Relaxed point defects in RbNa2Bi (Pmmn)

Each is one defect in a periodic cell, named by the atoms that it adds and removes. Nearby atoms may have rearranged, and its site needn't be the most stable one. Unless it was free, the lattice is the bulk crystal's, which may come from another functional.

One interstitial Ni atom (Bi12Na24NiRb12, charge +3, atomic moments summing to 0.8 μB), relaxed in r2SCAN+rVV10:
49
Lattice="0 7.4061 -7.3487 0 -7.4061 -7.3487 -16.3963 0 0" pbc="T T T"
Bi -4.095 -1.869 -12.784
Bi -9.636 -1.813 -12.701
Na -1.525 -0.044 -12.242
Na -6.843 -0.245 -11.964
Na -12.234 -0.028 -12.012
Bi -15.104 -1.381 -11.743
Ni -14.879 0.966 -10.624
Na -4.185 -4.042 -10.374
Na -15.03 3.818 -10.381
Na -9.507 -4.017 -10.343
Na -4.125 0.077 -10.262
Na -9.5 0.126 -10.2
Na -9.601 3.372 -10.233
Na -4.133 3.374 -10.221
Na -15.07 -3.937 -9.807
Bi -0.899 1.635 -9.665
Bi -12.635 1.815 -9.478
Bi -6.815 1.734 -9.402
Na -15.008 -0.553 -8.422
Rb -11.939 -2.018 -8.171
Rb -1.725 -2.031 -8.155
Rb -6.872 5.533 -8.188
Rb -12.171 5.631 -8.184
Rb -1.476 5.58 -8.212
Rb -6.838 -1.99 -8.071
Rb -9.461 -5.58 -6.868
Rb -4.279 -5.573 -6.878
Rb -15.014 -5.572 -6.743
Rb -9.637 1.803 -6.659
Rb -4.085 1.756 -6.641
Rb -15.07 2.276 -6.448
Bi -15.047 -1.789 -5.574
Bi -9.581 -1.991 -5.267
Bi -4.097 -2.002 -5.24
Na -1.344 -3.56 -4.785
Na -6.857 3.888 -4.76
Na -12.35 -3.528 -4.745
Na -6.841 -0.296 -4.711
Na -1.388 -0.27 -4.683
Na -12.296 -0.248 -4.743
Na -6.854 -3.57 -4.521
Na -12.288 4.071 -4.42
Na -1.424 4.098 -4.373
Na -15.036 0.29 -3.063
Na -9.561 0.141 -2.927
Na -4.154 0.116 -2.875
Bi -12.312 1.806 -2.258
Bi -6.856 1.808 -2.339
Bi -1.396 1.772 -2.197
